Relaxed point defects in Zr5Sn3Zn (Cmcm)

Each is one defect in a periodic cell, named by the atoms that it adds and removes. Nearby atoms may have rearranged, and its site needn't be the most stable one. Unless it was free, the lattice is the bulk crystal's, which may come from another functional.

One Zr vacancy (Sn18Zn6Zr29), relaxed in r2SCAN:
53
Lattice="0 -8.6068 5.9231 -7.6531 -12.9102 0 7.6531 -12.9102 0" pbc="T T T"
Sn -0.053 -25.717 0.003
Zr -2.471 -12.94 0.018
Sn 0 -8.587 0.033
Zr 2.481 -4.304 0.012
Sn 0.373 -17.581 0.07
Sn 4.646 -19.826 1.426
Zr -0.02 -14.901 1.44
Zr -5.512 -14.112 1.39
Zn -0.003 -3.206 1.417
Zr 0.027 -23.143 1.511
Zn 0.003 -20.406 1.463
Sn -4.666 -19.87 1.501
Zr -2.065 -18.373 1.476
Sn 2.909 -15.673 1.477
Sn -2.946 -15.579 1.508
Zr 5.482 -14.134 1.459
Sn -4.694 -11.255 1.466
Sn 4.694 -11.249 1.504
Zr -2.105 -9.855 1.501
Zr 0.024 -5.956 1.45
Zn 0 -11.998 1.57
Zr 2.072 -9.836 1.56
Sn 0.015 -25.85 2.915
Sn 0.319 -17.521 2.923
Zr 5.16 -17.226 2.948
Zr 2.474 -12.96 2.94
Zr -2.468 -21.514 2.974
Zr 2.548 -21.539 2.996
Zr -5.161 -17.245 2.978
Zr -2.476 -12.921 2.976
Sn -0.041 -8.498 2.966
Zr -0.103 -28.491 4.293
Sn -4.697 -14.58 4.349
Zn -0.015 -13.893 4.349
Zr 2.089 -24.554 4.377
Sn -4.614 -23.231 4.42
Sn 4.721 -23.18 4.443
Zr 5.416 -20.295 4.395
Sn -2.937 -18.873 4.436
Zr -2.039 -16.025 4.394
Sn 4.699 -14.544 4.446
Zn -0.007 -31.245 4.45
Zn -0.007 -22.597 4.489
Zr -5.475 -20.371 4.452
Sn 2.87 -18.846 4.547
Zr 2.078 -15.9 4.502
Zr 0.053 -11.077 4.456
Zr -1.971 -24.684 4.552
Zr -0.105 -19.843 4.625
Zr -2.521 -30.116 5.902
Zr 2.487 -21.577 5.919
Zr -5.106 -17.261 5.884
Zr -2.448 -12.905 5.897

One Zn vacancy (Sn18Zn5Zr30, net moment 0.6 μB), relaxed in r2SCAN:
53
Lattice="0 -8.6068 5.9231 -7.6531 -12.9102 0 7.6531 -12.9102 0" pbc="T T T"
Sn 0 -25.718 0.021
Sn 0 -8.597 0
Zr 0 -23.054 1.479
Sn -4.725 -19.877 1.469
Sn 4.725 -19.877 1.469
Zr -2.165 -18.448 1.465
Zr 2.165 -18.448 1.465
Sn -2.949 -15.562 1.479
Sn 2.949 -15.562 1.479
Zr 0 -14.683 1.461
Zr -5.553 -14.129 1.476
Zr 5.553 -14.129 1.476
Zn 0 -11.897 1.51
Sn -4.712 -11.253 1.482
Sn 4.712 -11.253 1.482
Zr -2.106 -9.841 1.488
Zr 2.106 -9.841 1.488
Zr 0 -6.021 1.475
Zn 0 -3.257 1.463
Sn 0 -25.702 2.936
Sn 0 -17.31 2.939
Zr -2.538 -21.524 2.985
Zr 2.538 -21.524 2.985
Zr -5.154 -17.216 2.965
Zr 5.154 -17.216 2.965
Zr -2.482 -12.914 2.954
Zr 2.482 -12.914 2.954
Sn 0 -8.585 2.97
Zr 0 -28.367 4.283
Sn -4.726 -23.177 4.446
Sn 4.726 -23.177 4.446
Zn 0 -22.562 4.424
Zr -5.51 -20.292 4.439
Zr 5.51 -20.292 4.439
Sn -2.925 -18.862 4.442
Sn 2.925 -18.862 4.442
Zr -2.094 -15.985 4.423
Zr 2.094 -15.985 4.423
Sn -4.693 -14.56 4.424
Sn 4.693 -14.56 4.424
Zn 0 -13.928 4.409
Zn 0 -31.127 4.461
Zr -2.142 -24.608 4.454
Zr 2.142 -24.608 4.454
Zr 0 -11.143 4.475
Zr 0 -19.822 4.56
Sn 0 -25.895 5.916
Zr -2.494 -21.526 5.914
Zr 2.494 -21.526 5.914
Zr -5.123 -17.219 5.888
Zr 5.123 -17.219 5.888
Zr -2.494 -12.911 5.921
Zr 2.494 -12.911 5.921

One Sn vacancy (Sn17Zn6Zr30), relaxed in r2SCAN:
53
Lattice="0 -8.6068 5.9231 -7.6531 -12.9102 0 7.6531 -12.9102 0" pbc="T T T"
Zr -2.483 -21.504 0.018
Zr 2.483 -21.504 0.018
Zr -2.49 -12.91 0
Zr 2.49 -12.91 0
Sn 0 -8.639 0.024
Zr 0 -23.231 1.417
Zr -5.656 -14.126 1.418
Zr 5.656 -14.126 1.418
Zn 0 -20.448 1.468
Sn -4.719 -19.862 1.515
Sn 4.719 -19.862 1.515
Zr -2.143 -18.398 1.466
Zr 2.143 -18.398 1.466
Sn -3.007 -15.537 1.494
Sn 3.007 -15.537 1.494
Zr 0 -14.614 1.483
Zn 0 -11.834 1.5
Sn -4.76 -11.291 1.48
Sn 4.76 -11.291 1.48
Zr -2.17 -9.825 1.46
Zr 2.17 -9.825 1.46
Zr 0 -6.071 1.524
Zn 0 -3.28 1.452
Sn 0 -25.723 2.89
Zr -2.508 -21.533 2.97
Zr 2.508 -21.533 2.97
Zr -5.184 -17.214 2.962
Sn 0 -17.214 2.962
Zr 5.184 -17.214 2.962
Zr -2.508 -12.895 2.953
Zr 2.508 -12.895 2.953
Sn 0 -8.705 3.033
Zr 0 -28.357 4.4
Sn -4.76 -23.136 4.443
Sn 4.76 -23.136 4.443
Zn 0 -22.593 4.423
Zr 0 -19.814 4.44
Sn -3.007 -18.89 4.429
Sn 3.007 -18.89 4.429
Sn -4.719 -14.565 4.408
Sn 4.719 -14.565 4.408
Zn 0 -31.147 4.471
Zr -2.17 -24.602 4.463
Zr 2.17 -24.602 4.463
Zr -5.656 -20.301 4.505
Zr 5.656 -20.301 4.505
Zr -2.143 -16.03 4.457
Zr 2.143 -16.03 4.457
Zn 0 -13.979 4.455
Zr 0 -11.196 4.506
Sn 0 -25.789 5.899
Zr -2.483 -12.923 5.905
Zr 2.483 -12.923 5.905
